Relaxed crystal structures

Sc2Pd5Ge3 (Cmc21), relaxed in r2SCAN:
{"group": "Cmc2_1", "cell": {"a": 4.222, "b": 22.984, "c": 6.748}, "sites": [["Sc", "4a", 0, 0.0194, 0], ["Sc", "4a", 0, 0.3195, 0.1266], ["Pd", "4a", 0, 0.1042, 0.6187], ["Pd", "4a", 0, 0.2004, 0.9318], ["Pd", "4a", 0, 0.2139, 0.362], ["Pd", "4a", 0, 0.3785, 0.5102], ["Pd", "4a", 0, 0.4466, 0.8562], ["Ge", "4a", 0, 0.1123, 0.2457], ["Ge", "4a", 0, 0.2754, 0.6579], ["Ge", "4a", 0, 0.4508, 0.2254]]}

Sc2PdCu (P4/mmm), relaxed in r2SCAN:
{"group": "P4/mmm", "cell": {"a": 3.265, "c": 6.534}, "sites": [["Sc", "2g", 0, 0, 0.2548], ["Pd", "1c", 0.5, 0.5, 0], ["Cu", "1d", 0.5, 0.5, 0.5]]}

CaSc5Pd6 (Cmmm), relaxed in r2SCAN:
{"group": "Cmmm", "cell": {"a": 4.684, "b": 14.151, "c": 6.659}, "sites": [["Ca", "2a", 0, 0, 0], ["Sc", "2d", 0, 0, 0.5], ["Sc", "4i", 0, 0.333, 0], ["Sc", "4j", 0, 0.334, 0.5], ["Pd", "4l", 0, 0.5, 0.2709], ["Pd", "8n", 0, 0.1752, 0.2563]]}

ScPd2In2 (P-3m1), relaxed in r2SCAN:
{"group": "P-3m1", "cell": {"a": 4.581, "c": 5.477}, "sites": [["Sc", "1a", 0, 0, 0], ["Pd", "2d", "1/3", "2/3", 0.1479], ["In", "2d", "1/3", "2/3", 0.6446]]}

Sc6TcPd5 (Cmmm), relaxed in r2SCAN:
{"group": "Cmmm", "cell": {"a": 4.645, "b": 13.899, "c": 6.541}, "sites": [["Sc", "4k", 0, 0, 0.2445], ["Sc", "8n", 0, 0.3366, 0.2474], ["Tc", "2b", 0.5, 0, 0], ["Pd", "2c", 0.5, 0, 0.5], ["Pd", "4i", 0, 0.1673, 0], ["Pd", "4j", 0, 0.169, 0.5]]}

CaSc5Pd6 (P4/mmm), relaxed in r2SCAN:
{"group": "P4/mmm", "cell": {"a": 3.324, "c": 20.088}, "sites": [["Ca", "1a", 0, 0, 0], ["Sc", "2g", 0, 0, 0.1755], ["Sc", "2g", 0, 0, 0.3384], ["Sc", "1b", 0, 0, 0.5], ["Pd", "2h", 0.5, 0.5, 0.1038], ["Pd", "2h", 0.5, 0.5, 0.2603], ["Pd", "2h", 0.5, 0.5, 0.4199]]}

YSc5Pd6 (P4/mmm), relaxed in r2SCAN:
{"group": "P4/mmm", "cell": {"a": 3.332, "c": 19.913}, "sites": [["Y", "1a", 0, 0, 0], ["Sc", "2g", 0, 0, 0.1744], ["Sc", "2g", 0, 0, 0.3375], ["Sc", "1b", 0, 0, 0.5], ["Pd", "2h", 0.5, 0.5, 0.0978], ["Pd", "2h", 0.5, 0.5, 0.2576], ["Pd", "2h", 0.5, 0.5, 0.419]]}

ScPd (Pm-3m), relaxed in PBEsol:
{"group": "Pm-3m", "cell": {"a": 3.266}, "sites": [["Sc", "1a", 0, 0, 0], ["Pd", "1b", 0.5, 0.5, 0.5]]}

Sc6TcPd5 (Cmmm), relaxed in PBEsol:
{"group": "Cmmm", "cell": {"a": 4.604, "b": 13.782, "c": 6.484}, "sites": [["Sc", "4k", 0, 0, 0.2445], ["Sc", "8n", 0, 0.3366, 0.2475], ["Tc", "2b", 0.5, 0, 0], ["Pd", "2c", 0.5, 0, 0.5], ["Pd", "4i", 0, 0.1676, 0], ["Pd", "4j", 0, 0.1688, 0.5]]}
